Relaxed crystal structures

Ge6SiO8 (P63mc), relaxed in r2SCAN:
{"group": "P6_3mc", "cell": {"a": 7.003, "c": 11.371}, "sites": [["Ge", "6c", 0.1799, 0.8201, 0], ["Ge", "6c", 0.4873, 0.5127, 0.2314], ["Si", "2b", "1/3", "2/3", 0.4929], ["O", "2b", "1/3", "2/3", 0.3491], ["O", "2b", "1/3", "2/3", 0.9717], ["O", "6c", 0.1986, 0.8014, 0.1668], ["O", "6c", 0.4608, 0.5392, 0.5417]]}

Pb6GeO8 (P63mc), relaxed in r2SCAN:
{"group": "P6_3mc", "cell": {"a": 7.647, "c": 12.477}, "sites": [["Pb", "6c", 0.172, 0.828, 0], ["Pb", "6c", 0.4941, 0.5059, 0.2401], ["Ge", "2b", "1/3", "2/3", 0.494], ["O", "2b", "1/3", "2/3", 0.352], ["O", "2b", "1/3", "2/3", 0.9651], ["O", "6c", 0.1913, 0.8087, 0.1728], ["O", "6c", 0.4595, 0.5405, 0.5411]]}

Sn6GeO8 (P63mc), relaxed in r2SCAN:
{"group": "P6_3mc", "cell": {"a": 7.449, "c": 12.067}, "sites": [["Sn", "6c", 0.175, 0.825, 0], ["Sn", "6c", 0.4915, 0.5085, 0.2388], ["Ge", "2b", "1/3", "2/3", 0.4964], ["O", "2b", "1/3", "2/3", 0.35], ["O", "2b", "1/3", "2/3", 0.9755], ["O", "6c", 0.196, 0.804, 0.1714], ["O", "6c", 0.4627, 0.5373, 0.5457]]}

Sn6SiO8 (P21), relaxed in r2SCAN:
{"group": "P2_1", "cell": {"a": 7.468, "b": 11.825, "c": 7.465, "beta": 120.25}, "sites": [["Sn", "2a", 0.7922, 0.0082, 0.1427], ["Sn", "2a", 0.347, 1.0039, 0.2079], ["Sn", "2a", 0.8601, 0.0098, 0.6496], ["Sn", "2a", 0.5038, 0.2501, 0.4869], ["Sn", "2a", 0.966, 0.2591, 0.476], ["Sn", "2a", 0.4902, 0.2447, 0.0025], ["Si", "2a", 0.6712, 0.5098, 0.3384], ["O", "2a", 0.6679, 0.3711, 0.3368], ["O", "2a", 0.6648, 0.9876, 0.3319], ["O", "2a", 0.7919, 0.1833, 0.1869], ["O", "2a", 0.385, 0.1792, 0.1916], ["O", "2a", 0.7999, 0.1835, 0.601], ["O", "2a", 0.5767, 0.5583, 0.4806], ["O", "2a", 0.9087, 0.5568, 0.4334], ["O", "2a", 0.5275, 0.5585, 0.1004]]}
